Relaxed structures: amorphous La40Zr40Hf20 oxynitride with 7% N

A learned potential made each cell by melting and quenching, and DFT then relaxed it at 0 K.

A cell of the glass, with its volume free (Hf7La14N4O57Zr14), relaxed in r2SCAN+rVV10:
96
Lattice="11.2058 0 0 0 11.2058 0 0 0 11.2058" pbc="T T T"
O 8.696 0.067 0.079
Zr 2.294 5.967 0.54
Zr 6.072 6.933 0.611
O 10.868 7.629 0.592
O 4.335 5.677 0.805
O 6.352 8.955 0.766
O 2.908 1.157 0.989
O 8.078 6.814 1.073
La 2.547 10.04 1.196
O 0.51 4.828 1.287
Zr 9.853 5.72 1.262
O 5.283 3.174 1.595
La 0.996 2.382 1.663
Zr 9.567 0.168 1.837
O 6.166 0.641 1.794
O 0.272 10.79 1.833
O 9.083 9.347 2.005
O 9.855 2.091 2.211
O 8.592 4.616 2.413
O 2.482 6.126 2.506
Zr 4.338 1.396 2.573
Zr 10.806 8.563 2.646
O 5.9 6.871 2.664
O 1.629 8.707 2.99
La 6.325 9.563 3.013
La 7.582 2.524 3.132
N 3.89 10.63 3.101
O 2.793 2.911 3.249
La 4.289 4.8 3.153
N 10.166 6.709 3.321
Zr 7.717 6.203 3.441
O 8.371 0.161 3.606
La 0.936 5.314 3.963
O 6.414 4.625 4.073
O 5.414 1.856 4.256
O 7.955 8.112 4.29
Zr 2.777 9.458 4.436
O 4.576 8.543 4.724
O 10.51 9.196 4.669
O 11.101 3.414 4.977
Hf 8.904 10.416 5.298
O 2.763 5.719 5.402
Hf 9.576 7.341 5.442
O 8.222 2.953 5.542
N 8.389 5.663 5.518
O 2.15 10.963 5.603
Hf 6.72 4.248 6.033
Hf 4.128 7.124 6.046
O 2.194 8.129 6.04
O 6.993 10.452 5.984
La 1.199 1.835 6.125
O 11.06 5.94 6.102
La 5.017 0.567 6.163
Hf 9.717 4.167 6.163
O 10.043 0.307 6.406
O 4.943 5.176 6.612
O 8.957 8.802 6.759
O 5.714 2.686 6.943
O 5.972 7.502 6.93
La 0.553 9.805 7.133
O 3.228 1.72 7.329
Zr 1.607 6.301 7.382
Hf 7.067 9.117 7.648
O 1.932 4.209 7.652
Zr 4.057 3.521 7.774
O 7.268 4.903 7.926
O 5.077 9.888 7.948
O 3.503 7.122 7.969
O 0.254 7.657 8.021
O 0.686 0.964 8.128
O 9.804 3.599 8.112
Zr 5.812 6.293 8.586
O 7.653 10.453 9.03
O 7.397 7.638 9.115
N 1.963 9.664 9.128
La 9.689 0.739 9.152
O 4.389 4.882 9.187
Zr 3.873 8.952 9.307
La 2.47 0.891 9.632
O 4.561 2.292 9.642
Zr 8.127 4.115 9.56
O 10.478 9.637 9.618
La 0.468 3.946 9.655
O 1.31 6.136 9.697
O 7.8 2.246 9.862
Hf 0.711 8.204 9.939
O 5.009 7.433 10.111
O 9.652 4.896 10.592
O 6.553 5.076 10.572
O 4.185 10.485 10.58
La 6.285 0.435 10.657
O 0.367 1.873 10.662
La 8.624 8.838 10.836
Zr 4.66 3.854 10.972
O 2.6 3.939 11.117
O 2.462 7.963 11.168

A cell of the glass, with its volume free (Hf7La15N5O59Zr15), relaxed in r2SCAN+rVV10:
101
Lattice="11.3867 0 0 0 11.3867 0 0 0 11.3867" pbc="T T T"
O 5.729 7.216 0.326
Zr 1.095 3.309 0.44
La 7.407 1.83 0.498
O 5.081 2.349 0.641
O 8.515 4.231 0.593
La 3.976 4.329 0.599
La 2.195 9.841 0.59
Zr 7.621 6.067 0.736
O 1.181 7.677 0.737
Zr 10.402 0.216 0.878
La 6.7 9.632 0.904
O 8.254 7.81 1.449
O 11.132 2.075 1.566
O 8.55 11.223 1.567
O 4.152 8.956 1.655
O 0.487 4.909 1.831
O 5.941 5.26 1.777
O 5.94 0.208 2.029
N 2.44 2.696 2.031
O 2.986 0.091 2.197
Zr 4.9 7.188 2.212
N 0.311 10.865 2.292
Zr 4.409 1.545 2.443
O 3.221 6.017 2.501
Zr 1.142 6.773 2.586
La 9.985 4.016 2.816
O 7.768 2.652 3.007
O 8.202 5.617 3.013
Hf 1.187 1.204 3.072
O 10.623 7.57 3.094
O 4.769 3.399 3.326
Hf 6.614 4.207 3.404
O 1.783 8.659 3.432
Zr 8.401 7.723 3.488
N 6.156 8.106 3.566
Zr 11.21 9.432 3.754
La 3.781 9.966 3.818
La 7.569 0.308 3.852
O 9.095 9.658 4.016
O 0.341 2.841 4.15
La 2.51 4.137 4.243
O 5.089 0.695 4.32
O 1.298 6.047 4.583
O 2.441 0.641 4.653
O 11.27 0.432 5.089
O 6.488 4.858 5.227
O 9.59 4.125 5.293
O 8.277 7.233 5.442
O 11.304 8.988 5.688
O 8.752 1.286 5.816
Zr 10.508 2.335 5.866
O 6.878 10.628 5.859
La 6.22 8.295 6.192
Hf 5.125 0.436 6.317
Zr 8.341 5.388 6.313
O 4.295 9.919 6.261
O 3.489 4.314 6.365
Zr 1.613 0.458 6.483
La 9.487 10.24 6.497
O 5.884 2.352 6.556
La 1.32 7.328 6.609
O 0.929 2.33 6.952
Zr 5.393 4.307 7.012
O 1.889 9.887 7.31
O 3.424 0.933 7.426
O 6.248 6.222 7.36
O 7.555 3.983 7.565
O 3.601 7.54 7.641
Zr 7.633 1.908 7.73
O 8.11 8.809 7.797
O 11.308 11.365 7.794
O 9.732 2.572 7.892
O 9.31 6.044 7.906
O 6.091 0.382 8.122
Hf 3.629 9.426 8.273
O 1.105 5.866 8.387
O 8.733 0.173 8.51
La 2.142 3.862 8.527
O 5.59 9.026 8.732
N 10.937 8.312 8.805
O 4.603 4.406 8.962
Hf 0.685 9.867 9.027
Hf 7.229 10.276 9.075
Hf 9.096 7.611 9.249
Zr 10.599 1.256 9.299
La 5.281 6.699 9.363
O 7.173 2.477 9.613
La 9.125 4.276 9.617
O 2.118 8.503 9.716
La 4.547 1.283 9.801
O 3.375 10.707 9.909
O 0.086 3.033 9.987
O 7.582 6.174 10.09
Zr 0.777 6.818 10.217
O 8.142 9.068 10.405
O 10.233 6.338 10.549
O 2.712 2.681 10.59
N 0.153 11.094 10.59
O 6.403 11.234 10.674
O 9.457 1.508 10.884
O 1.924 5.141 10.895

A cell of the glass, with its volume free (Hf8La14N4O59Zr14), relaxed in r2SCAN+rVV10:
99
Lattice="11.2538 0 0 0 11.2538 0 0 0 11.2538" pbc="T T T"
O 10.952 0.833 0.077
Hf 2.418 6.831 0.115
O 8.36 1.833 0.329
O 9.876 4.499 0.38
O 3.984 2.39 0.542
O 0.571 6.093 0.548
O 1.226 3.246 0.561
O 5.513 8.526 0.611
O 7.712 6.518 0.804
O 3.522 5.251 0.912
O 10.603 8.901 0.936
O 1.586 10.957 1.197
O 7.021 10.531 1.257
La 3.805 9.848 1.776
O 6.501 2.462 1.931
Hf 2.936 3.415 1.896
Hf 7.806 0.846 2.028
O 2.954 7.612 1.965
Zr 0.091 1.236 2.113
Zr 11.124 4.792 2.128
La 7.902 4.617 2.171
O 9.572 0.278 2.612
O 10.415 2.978 2.67
Zr 4.122 6.064 2.74
La 7.207 8.341 2.689
O 9.749 5.953 2.849
O 1.921 1.928 2.932
O 1.727 4.892 2.918
O 6.087 6.225 2.944
La 0.288 8.839 3.154
N 4.255 3.961 3.407
O 5.396 9.46 3.542
O 4.207 0.7 3.703
Zr 5.634 2.417 3.766
O 0.387 0.022 3.863
O 7.045 0.522 3.898
O 7.072 3.702 4.232
O 9.346 8.764 4.159
O 2.472 9.682 4.242
Zr 2.261 0.539 4.531
O 1.121 7.31 4.556
O 3.792 6.549 4.69
Zr 5.381 10.739 5.128
La 9.303 11.246 5.079
La 2.084 4.707 5.218
O 6.976 7.752 5.21
La 5.991 5.421 5.375
Hf 2.668 8.055 5.522
O 5.731 1.667 5.843
O 2.16 2.273 5.774
Zr 9.028 7.535 5.849
O 8.277 5.608 5.921
O 3.59 0.166 6.21
O 4.437 9.008 6.253
O 4.191 4.017 6.447
O 8.791 1.734 6.548
O 0.338 0.44 6.561
O 0.195 3.861 6.595
O 10.636 6.604 6.647
N 7.013 10.485 6.69
O 9.804 9.493 6.763
Zr 3.993 2.051 6.922
O 2.347 6.281 7.006
Zr 6.159 8.288 7.013
O 1.668 8.704 7.248
La 9.262 4.216 7.328
Hf 0.807 2.205 7.378
Zr 7.078 1.224 7.523
O 5.539 6.456 7.581
O 8.093 7.841 7.714
Zr 0.216 10.08 7.778
Zr 0.646 6.752 8.105
O 2.499 2.534 8.437
O 5.247 1.904 8.486
Hf 8.439 9.748 8.504
La 3.847 5.029 8.588
O 8.063 2.702 8.894
O 5.758 9.018 8.963
La 3.415 9.271 8.995
O 10.959 2.654 9.135
O 10.357 5.569 9.122
O 1.621 10.86 9.185
O 0.036 8.316 9.306
N 10.136 10.703 9.254
N 7.467 0.158 9.403
O 1.674 5.472 9.594
Zr 9.351 1.316 9.935
O 3.786 7.07 9.864
O 5.7 4.632 10.037
La 6.199 6.864 10.288
O 8.003 8.772 10.265
Hf 0.148 4.303 10.36
La 2.432 1.325 10.589
La 6.151 2.535 10.611
Hf 6.321 10.098 10.665
O 4.432 10.902 10.709
Zr 0.346 10.041 10.912
La 9.68 7.104 11.008
O 2.114 8.812 10.979

A cell of the glass, with its volume free (Hf7La15N5O59Zr15), relaxed in r2SCAN+rVV10:
101
Lattice="11.2406 0 0 0 11.2406 0 0 0 11.2406" pbc="T T T"
O 2.742 7.881 0.169
O 4.629 10.601 0.495
O 10.698 7.866 0.68
N 1.393 2.824 0.758
O 7.216 5.495 0.777
O 9.011 10.155 0.825
O 1.744 11.153 0.773
O 10.203 1.647 0.938
O 2.073 5.259 1.006
O 10.64 5.303 0.967
O 4.271 2.339 1.079
O 5.2 7.773 1.488
O 7.697 1.165 1.618
Zr 3.569 6.537 1.612
La 11.227 9.897 1.642
La 6.683 10.06 1.765
La 6.344 3.281 1.897
N 8.058 7.973 2.026
Zr 0.652 4.164 2.136
Zr 9.818 6.8 2.307
O 8.73 3.64 2.398
La 3.268 0.66 2.507
O 4.743 5.198 2.575
Zr 6.605 6.588 2.666
Zr 9.375 1.567 2.847
O 2.498 7.146 3.289
O 11.136 2.582 3.378
O 10.777 8.069 3.497
O 4.362 9.933 3.499
O 1.664 10.263 3.534
O 5.384 1.882 3.615
O 10.523 5.244 3.638
O 10.208 11.019 3.616
O 1.801 4.401 3.912
O 8.385 6.479 4.032
O 6.682 4.729 4.084
O 5.874 7.637 4.232
Hf 2.835 8.789 4.238
O 7.116 10.606 4.157
Zr 8.691 4.398 4.403
O 2.553 1.718 4.539
O 8.313 2.279 4.541
La 4.149 3.854 4.584
La 8.856 8.874 4.659
Hf 0.991 2.835 5.064
Zr 5.631 9.512 5.111
Zr 6.577 1.333 5.245
La 0.712 6.328 5.205
Zr 0.542 10.734 5.223
O 1.379 8.622 5.694
O 0.023 1.293 5.899
O 4.121 5.739 6.034
O 3.94 8.665 5.98
La 6.392 6.318 6.18
O 5.277 11.172 6.214
O 5.475 2.719 6.253
O 10.247 9.983 6.281
O 11.004 4.116 6.38
O 7.011 8.683 6.429
O 8.181 4.748 6.489
O 9.93 7.133 6.501
O 2.438 3.411 6.648
O 2.038 10.866 6.752
O 7.722 0.964 6.992
La 3.47 1.322 7.425
O 1.431 5.944 7.502
Zr 2.633 9.065 7.592
La 9.985 0.844 7.907
Hf 3.45 5.664 7.91
Hf 10.352 8.608 7.888
Zr 9.516 5.577 7.959
Hf 0.972 3.853 8.063
La 6.635 10.388 8.229
La 6.916 3.013 8.274
O 5.387 5.171 8.404
O 5.416 1.211 8.697
O 0.86 1.968 8.684
O 3.47 7.452 8.717
O 0.933 8.766 8.651
O 8.937 9.801 8.725
O 3.918 10.061 8.883
N 9.914 7.151 9.21
O 2.503 4.443 9.349
O 10.759 4.596 9.258
O 7.935 5.176 9.267
N 8.819 2.12 9.521
N 6.1 7.931 10.035
O 3.158 1.799 10.052
O 10.682 0.048 10.18
Zr 6.108 5.881 10.257
La 0.815 6.69 10.369
Zr 4.299 8.836 10.549
O 6.907 11.092 10.552
Zr 1.014 1.247 10.743
Zr 5.13 1.167 10.667
O 6.261 2.897 10.699
La 8.525 8.303 10.728
Hf 8.829 0.649 10.987
La 9.094 3.956 11.06
Hf 3.092 3.634 11.181
O 4.405 5.315 11.158

A cell of the glass, with its volume free (Hf7La14N4O57Zr14), relaxed in r2SCAN+rVV10:
96
Lattice="11.1937 0 0 0 11.1937 0 0 0 11.1937" pbc="T T T"
Zr 8.477 8.127 0.328
Hf 0.24 5.492 0.403
La 3.996 8.07 0.402
O 4.111 1.551 0.59
Zr 8.35 2.74 0.739
O 9.521 4.688 0.665
Hf 6.672 5.525 0.79
O 1.132 3.689 0.878
O 1.559 0.601 1.055
O 6.645 8.929 1.058
La 5.964 0.002 1.372
La 0.235 9.609 1.459
Zr 0.167 2.005 1.667
O 8.167 6.665 1.904
N 7.278 4.027 2.149
O 0.24 6.63 2.06
O 5.562 6.686 2.096
O 3.866 10.071 2.098
O 3.935 4.072 2.197
O 7.846 1.315 2.31
O 10.473 0.271 2.432
O 9.016 9.134 2.404
O 9.78 3.041 2.507
O 2.898 7.28 2.653
Zr 9.183 4.952 2.815
Zr 6.95 8.164 3.04
La 3.309 1.575 3.134
Zr 4.154 5.694 3.276
O 1.188 2.215 3.384
O 1.246 9.262 3.524
Hf 8.891 10.918 3.485
O 6.934 10.212 3.559
Hf 7.198 2.683 3.692
O 5.517 1.642 3.85
Hf 3.439 9.077 3.794
Zr 1.123 6.741 3.894
O 10.753 5.288 4.219
N 5.207 8.193 4.273
O 2.411 5.286 4.45
O 8.375 4.088 4.673
O 7.717 7.249 4.769
O 5.356 5.348 4.868
O 8.14 1.236 4.955
O 3.579 10.755 4.972
O 9.829 10.282 5.112
La 0.829 3.423 5.297
O 10.995 7.61 5.263
Hf 0.371 9.451 5.315
O 2.46 8.021 5.373
O 3.095 2.414 5.479
La 5.903 11.061 5.513
Zr 5.96 7.12 5.867
La 9.349 6.104 6.032
Zr 8.5 2.576 6.54
La 4.201 4.134 6.509
O 0.535 1.616 6.678
O 6.568 2.977 6.713
O 5.468 8.957 6.919
O 1.269 9.745 7.036
La 2.605 0.657 7.07
O 9.896 3.983 7.056
O 4.407 6.518 7.2
Zr 3.227 8.378 7.262
O 1.853 4.364 7.391
O 7.147 6.182 7.549
O 5.346 0.476 7.768
O 10.626 6.686 8.006
N 8.596 1.769 8.395
O 3.382 10.047 8.412
O 2.007 7.495 8.472
Hf 1.122 5.71 8.581
La 11.16 2.281 8.79
O 4.795 4.207 8.822
Zr 5.528 9.876 8.82
La 6.256 2.281 9.015
Zr 5.6 6.155 9.037
O 10.744 11.147 9.026
La 0.209 8.959 9.143
O 7.495 10.048 9.19
O 2.374 1.554 9.414
La 8.945 5.403 9.358
O 4.785 7.963 9.367
O 11.093 4.531 9.683
Zr 8.888 0.184 9.823
N 7.336 6.765 10.41
O 1.958 5.836 10.528
O 7.236 3.945 10.576
O 4.741 10.36 10.664
Zr 2.887 0.157 10.771
O 10.27 7.116 10.764
O 7.326 1.175 10.919
O 1.902 9.432 10.905
O 9.642 9.716 10.941
O 4.868 5.702 10.992
O 10.009 1.78 11.129
La 3.345 3.807 11.097

A cell of the glass, with its volume free (Hf7La14N4O57Zr14), relaxed in r2SCAN+rVV10:
96
Lattice="11.1295 0 0 0 11.1295 0 0 0 11.1295" pbc="T T T"
O 5.583 1.252 0.047
O 0.432 2.247 0.14
O 2.158 8.757 0.223
O 8.877 2.882 0.437
O 10.616 5.26 0.453
O 4.143 6.52 0.534
O 2.089 4.521 0.738
O 7.688 10.236 0.66
O 2.806 1.539 0.874
O 4.597 3.594 0.945
O 7.349 6.019 0.851
Zr 9.772 9.674 0.919
La 3.892 8.719 1.608
Zr 4.661 1.597 1.699
O 0.226 10.546 1.719
Hf 1.322 2.778 1.873
Hf 3.777 5.182 1.964
O 6.674 2.447 2.129
Zr 8.744 2.404 2.349
O 6.172 8.087 2.259
O 5.219 10.73 2.341
O 8.958 8.575 2.603
Zr 7.179 9.766 2.572
O 8.807 0.424 2.847
O 10.598 3.336 2.825
La 0.497 5.881 2.779
Hf 6.99 6.326 2.931
O 2.742 6.86 2.858
O 2.282 4.197 3.157
O 8 4.478 3.266
O 1.729 1.581 3.38
N 5.353 5.208 3.37
O 2.819 9.912 3.555
O 4.662 1.8 3.794
Zr 6.243 3.408 3.949
La 0.681 10.766 4.052
O 0.547 8.012 4.165
O 9.989 5.854 4.253
Zr 4.532 10.709 4.369
O 7.995 2.393 4.522
O 6.813 10.51 4.503
O 7.565 7.377 4.604
Zr 9.569 7.863 4.689
Zr 2.651 7.954 4.702
O 4.684 8.686 4.826
Hf 8.659 0.477 5.032
La 2.825 2.891 5.014
Zr 9.65 3.893 4.975
O 9.643 9.843 5.082
O 10.352 1.574 5.175
O 5.282 3.401 5.77
N 0.291 4.082 6.001
O 2.342 0.834 6.064
N 2.659 6.498 6.194
O 2.349 9.275 6.242
O 4.914 11.102 6.299
O 8.367 4.412 6.442
La 6.409 9.012 6.537
O 9.427 7.394 6.754
O 7.931 0.698 6.868
La 4.689 5.282 6.967
La 0.46 1.846 7.253
O 2.811 3.796 7.349
Zr 1.308 5.186 7.304
La 6.03 1.872 7.445
O 6.488 6.639 7.528
Zr 3.198 10.888 7.643
O 10.448 10.935 7.6
Zr 8.355 5.967 7.708
Hf 2.667 7.945 7.808
O 4.529 8.737 7.923
O 0.827 7.028 8.378
La 10.326 8.783 8.598
Hf 8.94 0.514 8.737
O 1.908 9.632 8.748
O 4.797 0.352 8.814
O 9.929 2.279 8.825
O 7.571 9.998 8.779
O 2.219 1.215 8.852
O 5.312 3.833 8.923
O 3.446 6.375 8.956
O 0.884 4.276 9.176
O 8.277 7.341 9.33
O 7.307 1.536 9.405
O 8.884 4.869 9.476
La 3.057 3.217 9.869
La 5.567 7.207 9.9
Zr 6.243 10.772 10.149
O 10.06 10.703 10.248
Hf 10.411 3.565 10.295
La 1.55 6.662 10.694
O 5.172 9.205 10.748
La 6.716 3.4 10.818
La 1.421 10.975 10.761
Zr 9.04 6.439 10.966
N 10.4 8.002 11.049
